Relaxed point defects in TaN (P-6m2)

Each is one defect in a periodic cell, named by the atoms that it adds and removes. Nearby atoms may have rearranged, and its site needn't be the most stable one. Unless it was free, the lattice is the bulk crystal's, which may come from another functional.

One interstitial H atom (HN27Ta27), relaxed in r2SCAN with the lattice free:
55
Lattice="0 0 -8.6929 -4.4479 -7.6984 0 -4.4431 7.6956 0" pbc="T T T"
Ta -5.933 -5.12 -7.249
Ta -2.981 -5.082 -7.249
Ta -7.398 -2.583 -7.249
Ta -4.462 -2.579 -7.249
Ta -1.521 -2.579 -7.249
Ta -5.889 -0.045 -7.249
Ta -2.992 -0.033 -7.249
H -7.715 0.673 -7.249
Ta -4.45 2.558 -7.249
N -4.466 -5.708 -5.795
N -5.951 -3.439 -5.797
N -2.973 -3.438 -5.803
N -7.174 -1.019 -5.795
N -1.752 -1.015 -5.795
N -4.461 -0.861 -5.803
Ta -0.03 -0.021 -5.774
N -5.935 1.7 -5.798
N -2.97 1.695 -5.802
N -4.458 4.271 -5.802
Ta -5.935 -5.119 -4.35
Ta -7.398 -2.586 -4.35
Ta -4.462 -2.579 -4.351
Ta -1.523 -2.582 -4.35
Ta -2.994 -0.033 -4.35
Ta -4.459 2.553 -4.352
Ta -2.991 -5.12 -4.349
Ta -5.926 -0.035 -4.349
N -4.461 -5.713 -2.903
N -5.946 -3.436 -2.903
N -2.974 -3.438 -2.903
N -7.175 -1.012 -2.903
N -1.755 -1.017 -2.903
N -4.461 -0.861 -2.903
Ta -0.024 -0.017 -2.903
N -5.948 1.693 -2.903
N -2.972 1.695 -2.903
N -4.458 4.269 -2.903
Ta -5.935 -5.119 -1.456
Ta -2.991 -5.12 -1.456
Ta -7.398 -2.586 -1.456
Ta -4.462 -2.579 -1.455
Ta -1.523 -2.582 -1.455
Ta -5.926 -0.035 -1.456
Ta -2.994 -0.033 -1.455
Ta -4.459 2.553 -1.454
N -4.466 -5.708 -0.011
N -5.951 -3.439 -0.008
N -2.973 -3.438 -0.002
N -7.174 -1.019 -0.011
N -1.752 -1.015 -0.01
N -4.461 -0.861 -0.002
Ta -0.03 -0.021 -0.032
N -5.935 1.7 -0.008
N -2.97 1.695 -0.003
N -4.458 4.271 -0.003
